Relaxed crystal structures

CBr3F (Pnma), relaxed in r2SCAN+D4:
{"group": "Pnma", "cell": {"a": 8.556, "b": 9.721, "c": 6.314}, "sites": [["C", "4c", 0.0679, 0.25, 0.1061], ["Br", "4c", 0.2097, 0.25, 0.8652], ["Br", "8d", 0.0971, 0.0851, 0.2751], ["F", "4c", 0.4217, 0.25, 0.4686]]}

POBr3 (Pnma), relaxed in r2SCAN+D4:
{"group": "Pnma", "cell": {"a": 9.033, "b": 9.996, "c": 6.53}, "sites": [["P", "4c", 0.0405, 0.25, 0.0886], ["Br", "4c", 0.2041, 0.25, 0.8436], ["Br", "8d", 0.094, 0.0762, 0.276], ["O", "4c", 0.3875, 0.25, 0.4848]]}

PSBr3 (Pa-3), relaxed in r2SCAN+D4:
{"group": "Pa-3", "cell": {"a": 10.762}, "sites": [["P", "8c", 0.1437, 0.1437, 0.1437], ["S", "8c", 0.2456, 0.2456, 0.2456], ["Br", "24d", 0.0233, 0.0116, 0.2437]]}

CNBr3 (Pnma), relaxed in r2SCAN+D4:
{"group": "Pnma", "cell": {"a": 7.284, "b": 7.046, "c": 10.846}, "sites": [["C", "4c", 0.1446, 0.25, 0.0169], ["N", "4c", 0.1635, 0.25, 0.1318], ["Br", "4c", 0.3557, 0.25, 0.9163], ["Br", "4c", 0.4213, 0.25, 0.5736], ["Br", "4c", 0.4548, 0.25, 0.2654]]}

CNBr3 (Pnma), relaxed in HSE06+D3:
{"group": "Pnma", "cell": {"a": 7.242, "b": 7.015, "c": 10.806}, "sites": [["C", "4c", 0.151, 0.25, 0.0151], ["N", "4c", 0.1717, 0.25, 0.1298], ["Br", "4c", 0.3602, 0.25, 0.9126], ["Br", "4c", 0.426, 0.25, 0.5728], ["Br", "4c", 0.4666, 0.25, 0.2665]]}

AsOBr3 (Pnma), relaxed in r2SCAN+D4:
{"group": "Pnma", "cell": {"a": 9.402, "b": 9.846, "c": 6.283}, "sites": [["As", "4c", 0.8061, 0.25, 0.1362], ["Br", "4c", 0.9866, 0.25, 0.8905], ["Br", "8d", 0.8442, 0.0635, 0.3484], ["O", "4c", 0.1502, 0.25, 0.4739]]}

AsOBr3 (Pnma), relaxed in r2SCAN+D4:
{"group": "Pnma", "cell": {"a": 9.112, "b": 10.155, "c": 6.679}, "sites": [["As", "4c", 0.0371, 0.25, 0.0867], ["Br", "4c", 0.2054, 0.25, 0.8302], ["Br", "8d", 0.093, 0.0685, 0.2784], ["O", "4c", 0.3681, 0.25, 0.4859]]}

NOBr3 (P21/m), relaxed in r2SCAN+D4:
{"group": "P2_1/m", "cell": {"a": 5.548, "b": 10.531, "c": 5.114, "beta": 110.16}, "sites": [["Br", "2e", 0.434, 0.25, -0.3067], ["Br", "4f", 0.122, 0.067, -0.0941], ["N", "2e", 0.6125, 0.25, 0.1788], ["O", "2e", 0.8254, 0.25, 0.2659]]}

POBr3 (Pnma), relaxed in HSE06+D3:
{"group": "Pnma", "cell": {"a": 8.93, "b": 9.912, "c": 6.452}, "sites": [["P", "4c", 0.0414, 0.25, 0.0913], ["Br", "4c", 0.2061, 0.25, 0.8453], ["Br", "8d", 0.0943, 0.0757, 0.2798], ["O", "4c", 0.3873, 0.25, 0.4839]]}
